Relaxed point defects in CuLi3Ga2Al2Ge8N16 (P1)

Each is one defect in a periodic cell, named by the atoms that it adds and removes. Nearby atoms may have rearranged, and its site needn't be the most stable one. Unless it was free, the lattice is the bulk crystal's, which may come from another functional.

N in place of one Li atom (Al4Cu2Ga4Ge16Li5N33, charge +1, atomic moments summing to 0.5 μB), loosely relaxed in r2SCAN:
64
Lattice="6.3116 -7.4396 0.0003 -6.3236 0.4203 -7.4243 6.3237 0.4209 -7.4244" pbc="T T T"
Al 1.583 -0.43 -13.7
N 1.71 -2.259 -12.949
Ge 6.295 -5.576 -12.396
N 4.807 -6.673 -12.317
N 7.778 -6.705 -12.246
N 0.637 -2.359 -12.152
Ge 3.268 -2.468 -11.771
N 6.27 -4.371 -10.975
N 3.194 -4.124 -10.981
Ga -1.602 -0.077 -10.588
Ge 1.575 -0.068 -10.564
N 3.127 -1.098 -10.533
N 0.027 -0.952 -10.114
Ga 7.917 -4.41 -9.986
Ga 1.566 -4.44 -9.935
Ge 4.734 -4.436 -9.931
N 1.653 -6.256 -9.204
N 8.017 -6.184 -9.206
N 4.609 -6.146 -9.201
Ge 0.001 -2.066 -8.666
Li 3.163 -2.053 -8.704
Ge 6.314 -2.06 -8.7
N -1.483 -3.175 -8.555
N 4.85 -3.186 -8.557
N 1.493 -3.154 -8.496
N 7.828 -3.134 -8.53
Cu 6.349 -6.451 -8.111
Ge 3.138 -6.394 -8.089
Ge 9.485 -6.404 -8.069
N -0.018 -0.884 -7.2
N 6.308 -0.888 -7.234
N -3.158 -0.611 -7.238
N 3.152 -0.6 -7.234
Ge 7.901 -4.059 -6.944
Al -1.58 -3.995 -6.876
Al 4.727 -3.994 -6.864
N 3.139 -5.012 -6.839
N 9.479 -4.999 -6.828
Ge 1.581 -3.982 -6.828
N 6.337 -5.018 -6.572
N -0.004 -4.998 -6.548
Al 1.586 -0.961 -6.218
Ge 4.718 -0.951 -6.231
Ge -1.598 -0.927 -6.23
N -1.696 -2.665 -5.552
N 4.526 -2.662 -5.617
N 1.636 -2.69 -5.489
Li 3.145 -5.979 -5.033
Ge 6.316 -6.007 -4.966
Li 9.46 -6.002 -5.028
N 4.803 -7.086 -4.893
N 7.789 -7.138 -4.835
Li -0.011 -2.94 -4.419
Ge 3.158 -2.883 -4.425
N 3.205 -4.537 -3.581
N 6.278 -4.952 -3.48
Ga -1.566 -0.467 -3.151
Ge 1.567 -0.513 -3.16
N 3.115 -1.542 -3.124
N 0.024 -1.558 -2.882
Ge 4.731 -4.831 -2.531
N 4.624 -6.558 -1.759
Li 3.177 -2.462 -1.321
Cu 6.297 -6.802 -0.637

N in place of one Li atom (Al4Cu2Ga4Ge16Li5N33, charge -1, atomic moments summing to 0.8 μB), loosely relaxed in r2SCAN:
64
Lattice="6.3116 -7.4396 0.0003 -6.3236 0.4203 -7.4243 6.3237 0.4209 -7.4244" pbc="T T T"
Al 1.572 -0.69 -13.92
N 1.703 -2.322 -12.917
Ge 6.347 -5.62 -12.421
N 1.456 0.625 -12.329
N 4.814 -6.653 -12.237
Ge 3.197 -2.456 -11.831
N 6.325 -4.379 -10.996
N 3.235 -4.1 -10.96
Ge 1.556 -0.13 -10.627
N 3.13 -1.12 -10.539
Ga -1.579 -0.092 -10.522
N 0.025 -1.171 -10.299
Ga 7.958 -4.518 -10.002
Ga 1.594 -4.442 -9.932
Ge 4.792 -4.426 -9.948
N 8.023 -6.292 -9.248
N 1.704 -6.24 -9.226
N 4.671 -6.126 -9.186
Ge -0.011 -2.08 -8.684
Li 3.167 -2.068 -8.729
Ge 6.137 -1.765 -8.745
N 4.933 -3.159 -8.571
N -1.437 -3.225 -8.528
N 1.514 -3.139 -8.51
N 8.099 -3.499 -8.399
N 7.838 -2.18 -8.223
Ge 3.183 -6.368 -8.086
Ge 9.491 -6.435 -8.087
Cu 6.385 -6.372 -8.008
Cu 0.02 -6.277 -8.045
N -0.003 -0.888 -7.241
N 6.138 -0.689 -7.22
N 3.132 -0.638 -7.236
N -3.11 -0.472 -7.154
N 3.192 -4.929 -6.88
Al -1.558 -4.01 -6.857
Al 4.799 -3.953 -6.872
Ge 1.611 -3.954 -6.838
N 9.596 -5.156 -6.715
Ge 8.027 -4.167 -6.682
N 0.05 -4.955 -6.514
N 6.352 -4.996 -6.515
Ge -1.591 -0.923 -6.266
Al 1.568 -0.926 -6.228
Ge 4.66 -0.89 -6.17
N -1.679 -2.655 -5.549
N 1.691 -2.654 -5.508
N 4.655 -2.646 -5.535
Li 3.12 -6.048 -5.151
N 4.809 -7.054 -4.925
Ge 6.305 -5.995 -4.948
Li 9.499 -6.022 -4.93
N 7.784 -7.108 -4.828
Li 0 -2.943 -4.449
Ge 3.177 -2.883 -4.414
Li 6.326 -2.938 -4.424
N 3.226 -4.564 -3.628
N 6.287 -4.783 -3.535
N 3.125 -1.503 -3.201
Ge 1.579 -0.517 -3.153
Ga -1.642 -0.411 -3.216
N -0.049 -1.47 -3.001
Ge 4.724 -4.819 -2.508
N 4.617 -6.552 -1.795

N in place of one Li atom (Al4Cu2Ga4Ge16Li5N33, charge -3, atomic moments summing to 0.6 μB), loosely relaxed in r2SCAN:
64
Lattice="6.3116 -7.4396 0.0003 -6.3236 0.4203 -7.4243 6.3237 0.4209 -7.4244" pbc="T T T"
Al 1.592 -0.461 -13.67
N 1.695 -2.191 -12.971
Ge 6.289 -5.578 -12.384
N 4.759 -6.648 -12.325
N 1.38 0.69 -12.244
Ge 3.13 -2.502 -11.844
N 6.252 -4.373 -10.953
N 3.216 -4.147 -10.973
Ge 1.559 -0.093 -10.582
Ga -1.609 -0.047 -10.579
N 3.026 -1.245 -10.459
N -0.007 -1.083 -10.295
Ga 1.616 -4.386 -9.871
Ge 4.725 -4.421 -9.895
Ga 7.882 -4.442 -9.929
N 1.625 -6.233 -9.247
N 7.987 -6.245 -9.224
N 4.599 -6.148 -9.202
Ge -0.082 -2.143 -8.761
Li 3.132 -2.076 -8.656
N -1.508 -3.284 -8.644
Ge 6.322 -2.098 -8.639
N 4.822 -3.178 -8.502
N 7.84 -3.128 -8.51
N 1.482 -3.115 -8.441
Ge 3.104 -6.398 -8.109
Ge 9.486 -6.387 -8.127
Cu 6.288 -6.448 -7.943
N -0.079 -0.937 -7.283
N -3.208 -0.633 -7.332
N 6.285 -0.888 -7.212
N 3.126 -0.593 -7.242
N 3.097 -4.972 -6.957
N 9.503 -5.015 -6.872
Al -1.583 -4.006 -6.949
Al 4.704 -4.072 -6.785
Ge 1.562 -3.992 -6.809
Ge 7.952 -3.957 -6.85
N 6.368 -4.889 -6.718
N -0.014 -4.989 -6.524
Ge -1.662 -0.968 -6.271
Al 1.505 -0.948 -6.272
Ge 4.685 -0.933 -6.24
N -1.73 -2.712 -5.567
N 1.641 -2.661 -5.511
N 4.591 -2.66 -5.522
Li 9.407 -5.991 -5.048
Ge 6.717 -5.593 -4.973
N -1.763 0.06 -4.783
N 1.424 0.215 -4.834
N 4.941 -6.016 -4.687
Li -0.042 -2.95 -4.436
Ge 3.112 -2.87 -4.395
Li 6.323 -2.768 -4.438
N 3.075 -4.425 -3.494
N 6.428 -4.427 -3.467
Ge 1.522 -0.527 -3.161
N 3.109 -1.499 -3.122
Ga -1.629 -0.674 -3.086
Ge 4.735 -5.053 -2.902
N 0.03 -1.645 -2.842
N 4.632 -6.648 -1.834
Li 3.187 -2.544 -1.401
Cu 6.281 -6.805 -0.581

N in place of one Cu atom (Al4CuGa4Ge16Li6N33, charge +2), loosely relaxed in r2SCAN:
64
Lattice="6.3116 -7.4396 0.0003 -6.3236 0.4203 -7.4243 6.3237 0.4209 -7.4244" pbc="T T T"
Al 1.548 -0.539 -13.654
N 1.692 -2.27 -12.935
Ge 6.308 -5.582 -12.393
N 4.815 -6.678 -12.318
N 7.78 -6.717 -12.261
Ge 3.168 -2.483 -11.831
N 6.278 -4.388 -10.963
N 3.22 -4.133 -10.989
N 3.136 -1.132 -10.55
Ga -1.602 -0.076 -10.592
Ge 1.601 -0.09 -10.596
N 0.038 -1.12 -10.341
Ga 1.606 -4.467 -9.962
Ga 7.887 -4.461 -9.923
Ge 4.746 -4.45 -9.926
N 8.074 -6.261 -9.241
N 1.635 -6.246 -9.205
N 4.54 -6.176 -9.226
Ge 0.014 -2.181 -8.885
Li 3.185 -2.056 -8.729
Ge 6.32 -2.093 -8.688
N -1.488 -3.161 -8.555
N 4.843 -3.205 -8.548
N 7.815 -3.175 -8.495
N 1.509 -3.143 -8.497
Ge 3.107 -6.38 -8.076
Ge 9.496 -6.39 -8.067
N 6.297 -6.894 -7.824
N -0.024 -0.584 -7.307
N 6.302 -0.9 -7.245
N -3.196 -0.596 -7.238
N 3.18 -0.6 -7.236
Al -1.582 -3.99 -6.864
Al 4.724 -4.009 -6.866
N 3.125 -4.998 -6.831
N 9.48 -4.998 -6.832
Ge 1.565 -3.986 -6.825
Ge 7.908 -4.003 -6.838
N -0.004 -4.983 -6.537
N 6.324 -4.985 -6.492
Ge 4.743 -0.951 -6.234
Al 1.713 -0.918 -6.159
Ge -1.756 -0.906 -6.142
N 1.651 -2.654 -5.525
N 4.616 -2.677 -5.536
N -1.664 -2.641 -5.548
Li 3.115 -5.974 -5.019
Li 9.481 -5.988 -5.025
Ge 6.311 -5.98 -4.94
N 4.804 -7.068 -4.849
N 7.772 -7.121 -4.803
Li 6.312 -2.951 -4.462
Li -0.008 -2.948 -4.405
Ge 3.15 -2.894 -4.411
N 3.174 -4.545 -3.561
N 6.274 -4.775 -3.521
N 3.113 -1.549 -3.123
Ga -1.568 -0.519 -3.115
Ge 1.562 -0.533 -3.131
N 0.033 -1.58 -2.869
Ge 4.704 -4.86 -2.531
N 4.652 -6.566 -1.756
Li 3.143 -2.477 -1.311
Cu 6.305 -6.826 -0.61

N in place of one Cu atom (Al4CuGa4Ge16Li6N33, charge -2), loosely relaxed in r2SCAN:
64
Lattice="6.3116 -7.4396 0.0003 -6.3236 0.4203 -7.4243 6.3237 0.4209 -7.4244" pbc="T T T"
Al 1.521 -0.483 -13.646
N 1.708 -2.197 -12.936
Ge 6.302 -5.528 -12.39
N 4.817 -6.636 -12.313
N 7.753 -6.678 -12.243
Ge 3.159 -2.447 -11.825
N 6.277 -4.321 -10.971
N 3.204 -4.112 -11.03
Ga -1.561 -0.062 -10.573
Ge 1.552 -0.068 -10.552
N 3.103 -1.119 -10.511
N 0.029 -1.175 -10.418
Ga 1.554 -4.518 -10.035
Ge 4.719 -4.432 -9.948
Ga 7.904 -4.444 -9.923
N 8.05 -6.208 -9.262
N 4.566 -6.125 -9.285
N 1.667 -6.262 -9.213
Ge 0.08 -2.084 -8.786
Ge 6.326 -2.064 -8.705
Li 3.151 -2.046 -8.726
N -1.442 -3.164 -8.599
N 1.536 -3.234 -8.58
N 4.828 -3.157 -8.579
N 7.829 -3.128 -8.514
Ge 3.184 -6.4 -8.108
Ge 9.445 -6.371 -8.078
Cu 0.032 -6.366 -7.968
N 0.467 -0.925 -7.466
N 6.309 -0.887 -7.251
N -3.304 -0.597 -7.251
N 3.26 -0.588 -7.246
Ge 1.6 -3.983 -6.878
Al 4.751 -3.972 -6.883
Al -1.582 -3.936 -6.898
N -0.496 0.001 -6.923
N 3.168 -5.003 -6.846
N 9.471 -4.957 -6.84
Ge 7.893 -3.948 -6.83
N -0.001 -4.93 -6.528
N 6.33 -4.799 -6.484
Al 1.746 -1 -6.229
Ge 4.768 -0.907 -6.232
Ge -1.845 -0.831 -6.095
N 4.62 -2.632 -5.55
N 1.718 -2.715 -5.504
N -1.698 -2.619 -5.547
Ge 6.232 -6.219 -5.29
Li 9.453 -5.977 -5.049
Li 3.066 -5.907 -4.986
N 1.496 0.257 -4.853
N 4.607 -7.015 -4.699
Li 6.32 -3.078 -4.521
Li -0.005 -2.901 -4.457
Ge 3.194 -2.892 -4.394
N 6.276 -4.923 -3.645
N 3.205 -4.516 -3.533
Ge 1.569 -0.503 -3.159
N 3.13 -1.529 -3.122
Ga -1.602 -0.465 -3.049
N 0.023 -1.554 -2.885
Ge 4.786 -4.889 -2.561
N 4.653 -6.549 -1.685
Li 3.18 -2.464 -1.312

N in place of one Cu atom (Al4CuGa4Ge16Li6N33, charge +1, atomic moments summing to 0.6 μB), loosely relaxed in r2SCAN:
64
Lattice="6.3116 -7.4396 0.0003 -6.3236 0.4203 -7.4243 6.3237 0.4209 -7.4244" pbc="T T T"
Al 1.567 -0.529 -13.651
N 1.704 -2.243 -12.937
Ge 6.309 -5.575 -12.377
N 4.813 -6.668 -12.316
N 7.779 -6.708 -12.258
Ge 3.164 -2.466 -11.832
N 6.273 -4.369 -10.961
N 3.202 -4.117 -10.997
Ga -1.586 -0.072 -10.579
Ge 1.589 -0.084 -10.583
N 3.136 -1.119 -10.545
N 0.039 -1.138 -10.321
Ga 1.595 -4.456 -9.957
Ge 4.729 -4.429 -9.934
Ga 7.892 -4.448 -9.923
N 8.105 -6.228 -9.28
N 4.512 -6.14 -9.263
N 1.627 -6.249 -9.195
Ge 0.002 -2.147 -8.799
Li 3.168 -2.052 -8.731
Ge 6.32 -2.082 -8.689
N -1.492 -3.185 -8.555
N 4.833 -3.18 -8.553
N 1.502 -3.164 -8.499
N 7.818 -3.155 -8.495
Ge 3.136 -6.379 -8.079
Ge 9.472 -6.384 -8.076
N -0.007 0.327 -7.843
N -0.022 -0.863 -7.271
N 6.304 -0.88 -7.239
N -3.178 -0.593 -7.237
N 3.168 -0.595 -7.235
Al -1.596 -3.988 -6.858
Al 4.741 -3.997 -6.862
N 3.131 -4.995 -6.829
N 9.471 -4.994 -6.833
Ge 1.573 -3.982 -6.824
Ge 7.886 -3.993 -6.83
N -0.005 -4.989 -6.534
N 6.319 -4.894 -6.461
Ge -1.695 -0.921 -6.174
Al 1.663 -0.93 -6.182
Ge 4.728 -0.94 -6.232
N 1.656 -2.663 -5.509
N 4.607 -2.654 -5.536
N -1.668 -2.648 -5.534
Li 3.128 -5.977 -5.02
Ge 6.314 -5.959 -4.982
Li 9.472 -5.984 -5.03
N 4.817 -7.072 -4.871
N 7.771 -7.12 -4.815
Li 6.313 -2.977 -4.482
Li -0.01 -2.941 -4.406
Ge 3.156 -2.885 -4.405
N 3.187 -4.537 -3.564
N 6.276 -4.791 -3.52
N 3.114 -1.537 -3.118
Ga -1.569 -0.502 -3.133
Ge 1.561 -0.522 -3.145
N 0.032 -1.568 -2.871
Ge 4.715 -4.854 -2.529
N 4.666 -6.568 -1.75
Li 3.151 -2.476 -1.307
Cu 6.314 -6.816 -0.615

N in place of one Cu atom (Al4CuGa4Ge16Li6N33, charge -1, atomic moments summing to 0.7 μB), loosely relaxed in r2SCAN:
64
Lattice="6.3116 -7.4396 0.0003 -6.3236 0.4203 -7.4243 6.3237 0.4209 -7.4244" pbc="T T T"
Al 1.511 -0.494 -13.65
N 1.706 -2.21 -12.94
Ge 6.305 -5.537 -12.387
N 4.823 -6.648 -12.303
N 7.76 -6.687 -12.248
Ge 3.164 -2.454 -11.83
N 6.276 -4.332 -10.967
N 3.219 -4.117 -11.025
Ga -1.566 -0.061 -10.56
Ge 1.566 -0.066 -10.557
N 3.113 -1.12 -10.525
N 0.038 -1.165 -10.387
Ga 1.57 -4.506 -10.033
Ga 7.898 -4.454 -9.921
Ge 4.729 -4.444 -9.934
N 1.643 -6.251 -9.226
N 8.043 -6.222 -9.248
N 4.576 -6.141 -9.238
Ge 0.061 -2.133 -8.813
Li 3.167 -2.05 -8.734
Ge 6.324 -2.07 -8.706
N -1.461 -3.17 -8.596
N 1.534 -3.229 -8.574
N 4.83 -3.165 -8.573
N 7.823 -3.139 -8.512
Ge 3.137 -6.376 -8.118
Ge 9.461 -6.365 -8.089
Cu 0.018 -6.361 -7.968
N 0.46 -0.919 -7.47
N 6.308 -0.884 -7.258
N -3.316 -0.582 -7.271
N 3.272 -0.579 -7.256
Ge 1.592 -3.981 -6.869
Al 4.744 -3.974 -6.88
Al -1.592 -3.946 -6.894
N -0.418 -0.064 -6.902
N 3.154 -4.999 -6.843
N 9.469 -4.964 -6.84
Ge 7.886 -3.961 -6.834
N -0.006 -4.929 -6.522
N 6.32 -4.835 -6.492
Al 1.788 -0.956 -6.218
Ge 4.774 -0.91 -6.232
Ge -1.888 -0.826 -6.123
N -1.698 -2.597 -5.57
N 1.706 -2.681 -5.525
N 4.617 -2.635 -5.548
Ge 6.261 -6.131 -5.179
Li 9.471 -5.971 -5.045
Li 3.076 -5.918 -4.993
N 7.808 -7.156 -4.843
N 4.657 -7.032 -4.74
Li 6.317 -3.05 -4.52
Li -0.01 -2.902 -4.457
Ge 3.181 -2.886 -4.403
N 6.274 -4.89 -3.625
N 3.192 -4.519 -3.548
Ge 1.565 -0.509 -3.158
N 3.125 -1.528 -3.126
Ga -1.593 -0.478 -3.064
N 0.025 -1.56 -2.889
Ge 4.761 -4.885 -2.564
N 4.655 -6.549 -1.713
Li 3.161 -2.468 -1.32

N in place of one Ga atom (Al4Cu2Ga3Ge16Li6N33, charge +2), loosely relaxed in r2SCAN:
64
Lattice="6.3116 -7.4396 0.0003 -6.3236 0.4203 -7.4243 6.3237 0.4209 -7.4244" pbc="T T T"
Al 1.61 -0.523 -13.711
N 1.693 -2.254 -13.005
Ge 6.406 -5.583 -12.366
N 7.84 -6.715 -12.297
N 4.877 -6.628 -12.314
Ge 3.17 -2.426 -11.848
N 3.236 -4.089 -11.008
N 6.477 -4.502 -10.631
Ga -1.598 -0.073 -10.593
Ge 1.536 -0.063 -10.642
N 3.092 -1.061 -10.529
N 0.043 -1.092 -10.288
Ga 1.589 -4.445 -9.93
Ge 4.645 -4.429 -9.859
N 7.353 -4.69 -9.578
N 7.816 -5.939 -9.255
N 1.645 -6.238 -9.2
N 4.611 -6.153 -9.197
N 7.607 -3.613 -8.75
Ge 6.259 -2.094 -8.781
Ge 0.023 -2.065 -8.695
Li 3.134 -1.994 -8.719
N -1.449 -3.176 -8.54
N 4.788 -3.16 -8.529
N 1.515 -3.148 -8.503
Ge 3.12 -6.405 -8.074
Ge 9.514 -6.277 -8.086
Cu -0.028 -6.351 -7.989
Cu 6.237 -6.439 -7.984
N 0.02 -0.856 -7.254
N 6.364 -0.925 -7.317
N -3.142 -0.642 -7.273
N 3.154 -0.503 -7.282
N 3.149 -5.003 -6.847
N 9.491 -4.949 -6.814
Ge 7.883 -4.062 -6.808
Al 4.711 -3.959 -6.817
Al -1.556 -3.949 -6.84
Ge 1.618 -3.947 -6.824
N 6.294 -4.998 -6.548
N 0.027 -4.939 -6.453
Ge 4.755 -0.883 -6.29
Ge -1.576 -0.924 -6.245
Al 1.611 -0.909 -6.229
N 4.636 -2.574 -5.566
N -1.655 -2.635 -5.498
N 1.712 -2.634 -5.52
Li 9.499 -5.983 -5.025
Li 3.182 -5.94 -5.006
N 4.83 -7.086 -4.895
Ge 6.319 -5.986 -4.945
N 7.803 -7.103 -4.823
Li 0.077 -2.924 -4.415
Ge 3.186 -2.899 -4.401
Li 6.31 -2.914 -4.445
N 3.302 -4.528 -3.651
N 6.333 -4.762 -3.551
Ga -1.582 -0.464 -3.162
Ge 1.579 -0.498 -3.155
N 3.119 -1.523 -3.116
N 0.03 -1.562 -2.915
Ge 4.724 -4.784 -2.579
N 4.621 -6.522 -1.797
Li 3.2 -2.547 -1.402

N in place of one Ga atom (Al4Cu2Ga3Ge16Li6N33, charge -2), loosely relaxed in r2SCAN:
64
Lattice="6.3116 -7.4396 0.0003 -6.3236 0.4203 -7.4243 6.3237 0.4209 -7.4244" pbc="T T T"
Al 1.573 -0.509 -13.656
N 1.718 -2.238 -12.964
N -1.7 0.67 -12.358
Ge 6.179 -5.688 -12.336
N 7.706 -6.743 -12.225
Ge 3.169 -2.45 -11.822
N 6.219 -4.43 -10.96
N 3.169 -4.113 -10.979
N -1.935 0.141 -10.95
N 3.186 -1.08 -10.573
Ge 1.538 -0.167 -10.554
N 0.291 -1.429 -10.342
Ga 7.875 -4.453 -9.964
Ga 1.563 -4.435 -9.901
Ge 4.69 -4.439 -9.893
N 8.018 -6.242 -9.257
N 1.708 -6.245 -9.233
Li 3.116 -2.053 -8.761
Ge 0.036 -2.09 -8.71
Ge 6.33 -2.022 -8.728
N 4.7 -5.681 -8.564
N 4.825 -3.045 -8.619
N -1.476 -3.183 -8.532
N 7.832 -3.124 -8.549
N 1.481 -3.241 -8.392
Ge 9.464 -6.408 -8.098
Cu 6.445 -6.487 -7.99
Cu 0.031 -6.366 -8.001
Ge 3.114 -6.358 -8.013
N 6.328 -0.867 -7.257
N 3.137 -0.633 -7.288
N -0.019 -0.926 -7.231
N -3.178 -0.616 -7.24
Al 4.703 -4.193 -7.091
N 9.465 -4.998 -6.86
Al -1.602 -3.997 -6.852
Ge 7.918 -3.955 -6.865
N 3.022 -5.045 -6.655
Ge 1.517 -4.021 -6.711
N -0.082 -5.032 -6.454
N 6.39 -4.952 -6.529
Ge 4.715 -1.04 -6.315
Ge -1.605 -0.935 -6.255
Al 1.577 -0.935 -6.245
N 4.669 -2.784 -5.694
N -1.683 -2.661 -5.531
N 1.683 -2.641 -5.448
Ge 6.312 -5.968 -4.995
Li 9.408 -5.973 -5.017
N 4.807 -7.066 -4.914
N 7.764 -7.099 -4.869
Li 3.089 -5.998 -4.944
Li 6.329 -2.981 -4.476
Ge 3.282 -2.854 -4.487
Li -0.013 -2.954 -4.399
N 6.266 -4.823 -3.527
N 3.195 -4.461 -3.525
N 3.412 -1.279 -3.382
Ga -1.539 -0.473 -3.168
Ge 1.642 -0.492 -3.204
N 0.069 -1.535 -2.918
Ge 4.728 -4.84 -2.495
N 4.634 -6.566 -1.774
Li 3.255 -2.375 -1.42

N in place of one Ga atom (Al4Cu2Ga3Ge16Li6N33, charge -4), loosely relaxed in r2SCAN:
64
Lattice="6.3116 -7.4396 0.0003 -6.3236 0.4203 -7.4243 6.3237 0.4209 -7.4244" pbc="T T T"
Al 1.538 -0.512 -13.678
N 1.69 -2.226 -12.946
N 4.641 -6.537 -12.59
N 7.745 -6.744 -12.261
Ge 6.279 -5.584 -12.268
Ge 3.144 -2.447 -11.803
N 5.014 -6.432 -11.103
N 6.385 -4.153 -10.992
N 3.14 -4.115 -11.023
N 3.137 -1.061 -10.569
Ge 1.469 -0.137 -10.579
N 0.227 -1.413 -10.357
Ge 4.766 -4.716 -10.1
Ga 1.595 -4.453 -9.915
Ga 7.928 -4.395 -9.947
N 8 -6.225 -9.265
N 1.721 -6.263 -9.238
Li 3.148 -2.086 -8.785
N 4.802 -3.142 -8.699
Ge 0.02 -2.098 -8.731
Ge 6.265 -2.079 -8.747
N 4.736 -5.71 -8.524
N -1.475 -3.206 -8.526
N 7.812 -3.127 -8.495
N 1.492 -3.223 -8.441
Ge 9.445 -6.413 -8.097
Cu 0.048 -6.4 -7.966
Ge 3.137 -6.385 -8.029
Cu 6.482 -6.499 -7.941
N 6.286 -0.913 -7.261
N 3.137 -0.639 -7.3
N -0.027 -0.95 -7.23
N -3.188 -0.63 -7.226
Al 4.686 -4.203 -7.138
N 9.447 -4.983 -6.877
Al -1.592 -4.018 -6.839
Ge 1.527 -4 -6.757
Ge 7.897 -3.95 -6.839
N 3.013 -5.054 -6.687
N -0.039 -4.992 -6.486
N 6.379 -4.96 -6.492
Ge -1.618 -0.95 -6.256
Al 1.587 -0.941 -6.26
Ge 4.697 -1.026 -6.234
N 4.606 -2.793 -5.651
N -1.711 -2.666 -5.528
N 1.674 -2.64 -5.506
Li 9.367 -5.95 -5.065
Li 3.1 -6.019 -4.979
Ge 6.318 -6 -4.976
N 4.808 -7.086 -4.912
N 7.767 -7.145 -4.849
Li 6.286 -2.999 -4.475
Ge 3.192 -2.87 -4.415
Li 0.004 -2.838 -4.409
N 3.233 -4.562 -3.562
N 6.278 -4.849 -3.514
Ge 1.649 -0.556 -3.172
N 3.066 -1.638 -3.099
Ga -1.576 -0.473 -3.148
N 0.025 -1.49 -2.887
Ge 4.73 -4.859 -2.495
N 4.631 -6.571 -1.75
Li 3.193 -2.439 -1.342

N in place of one Ga atom (Al4Cu2Ga3Ge16Li6N33, charge -6), loosely relaxed in r2SCAN:
64
Lattice="6.3116 -7.4396 0.0003 -6.3236 0.4203 -7.4243 6.3237 0.4209 -7.4244" pbc="T T T"
Al 1.501 -0.552 -13.635
N 1.645 -2.236 -12.829
N 4.778 -6.575 -12.314
Ge 6.289 -5.486 -12.298
N 7.731 -6.716 -12.226
Ge 3.117 -2.499 -11.783
N 6.132 -4.282 -10.988
N 3.164 -4.14 -10.91
Ga -1.602 -0.065 -10.637
N 3.111 -1.145 -10.487
Ge 1.543 -0.077 -10.519
N -0.014 -1.172 -10.324
Ga 1.584 -4.473 -9.863
Ge 4.754 -4.425 -9.859
N 1.63 -6.282 -9.18
N 4.589 -6.198 -9.204
N 7.813 -6.418 -9.106
N 8.193 -3.312 -9.029
Ge -0.021 -2.078 -8.699
Ge 6.546 -2.302 -8.562
Li 3.207 -2.038 -8.649
N -1.464 -3.182 -8.539
N 1.509 -3.115 -8.473
N 4.832 -3.231 -8.434
Ge 3.121 -6.427 -8.099
Ge 9.318 -6.303 -8.134
Cu 6.215 -6.353 -7.916
N 6.3 -0.74 -7.264
N -0.026 -0.945 -7.197
N -3.181 -0.607 -7.169
N 3.112 -0.509 -7.223
Ge 7.783 -3.803 -7.045
N 3.054 -5.012 -6.928
Al -1.646 -4.014 -6.885
N 9.382 -4.946 -6.836
Ge 1.54 -3.963 -6.811
Al 4.67 -4.017 -6.553
N -0.027 -4.953 -6.518
N 6.292 -4.996 -6.463
Ge 4.72 -0.802 -6.294
Ge -1.596 -0.997 -6.2
Al 1.582 -0.922 -6.2
N -1.737 -2.716 -5.512
N 1.679 -2.668 -5.483
N 4.583 -2.435 -5.546
Li 3.141 -6.139 -5.146
Li 9.387 -5.936 -5.033
Ge 6.21 -5.936 -4.878
N 7.714 -7.13 -4.79
N -1.475 0.203 -4.815
N 4.108 -4.638 -4.562
Li 6.223 -3.011 -4.418
Li -0.001 -2.958 -4.333
Ge 3.134 -3.048 -4.294
N 6.327 -4.838 -3.389
N 3.114 -1.473 -3.142
Ge 1.519 -0.547 -3.126
Ga -1.572 -0.55 -3.042
N 0.021 -1.617 -2.781
Ge 4.456 -4.779 -2.688
N 2.561 -4.159 -2.719
N 4.498 -6.506 -1.827
Li 3.243 -2.421 -1.341
Cu 6.16 -6.732 -0.615

N in place of one Ga atom (Al4Cu2Ga3Ge16Li6N33, charge +1, atomic moments summing to 0.8 μB), loosely relaxed in r2SCAN:
64
Lattice="6.3116 -7.4396 0.0003 -6.3236 0.4203 -7.4243 6.3237 0.4209 -7.4244" pbc="T T T"
Al 1.599 -0.517 -13.692
N 1.687 -2.254 -13.001
N 7.83 -6.705 -12.283
N 4.875 -6.619 -12.308
Ge 6.403 -5.557 -12.347
Ge 3.159 -2.435 -11.841
N 3.242 -4.095 -10.992
N 6.459 -4.479 -10.656
Ga -1.593 -0.073 -10.587
Ge 1.542 -0.026 -10.608
N 3.087 -1.061 -10.53
N 0.049 -1.094 -10.288
Ga 1.603 -4.451 -9.926
Ge 4.683 -4.449 -9.857
N 7.482 -4.634 -9.683
N 1.644 -6.244 -9.198
N 4.601 -6.171 -9.184
N 7.799 -5.964 -9.226
N 7.678 -3.545 -8.753
Ge 6.288 -2.121 -8.772
Ge 0.014 -2.066 -8.696
Li 3.141 -2.002 -8.724
N -1.459 -3.179 -8.546
N 4.797 -3.167 -8.529
N 1.51 -3.147 -8.503
Ge 3.117 -6.414 -8.072
Ge 9.468 -6.266 -8.115
Cu -0.037 -6.367 -7.96
Cu 6.247 -6.435 -7.952
N 6.366 -0.927 -7.314
N -3.153 -0.646 -7.259
N 3.143 -0.494 -7.29
N 0.006 -0.88 -7.242
N 3.142 -5.001 -6.85
N 9.474 -4.951 -6.819
Al -1.57 -3.959 -6.845
Al 4.706 -3.955 -6.819
Ge 7.868 -4.044 -6.841
Ge 1.607 -3.949 -6.825
N 6.285 -4.983 -6.529
N 0.019 -4.937 -6.456
Ge 4.751 -0.858 -6.303
Ge -1.582 -0.934 -6.24
Al 1.604 -0.908 -6.236
N 4.634 -2.555 -5.58
N -1.667 -2.648 -5.495
N 1.711 -2.635 -5.52
Li 3.184 -5.954 -5.022
Li 9.491 -5.976 -5.028
N 4.833 -7.096 -4.889
Ge 6.317 -5.984 -4.944
N 7.799 -7.109 -4.822
Li 0.071 -2.944 -4.403
Ge 3.195 -2.889 -4.412
Li 6.311 -2.912 -4.447
N 3.354 -4.531 -3.705
N 6.344 -4.766 -3.543
Ge 1.574 -0.503 -3.15
N 3.12 -1.528 -3.116
Ga -1.582 -0.47 -3.149
N 0.029 -1.566 -2.905
Ge 4.733 -4.795 -2.577
N 4.61 -6.523 -1.796
Li 3.146 -2.597 -1.407
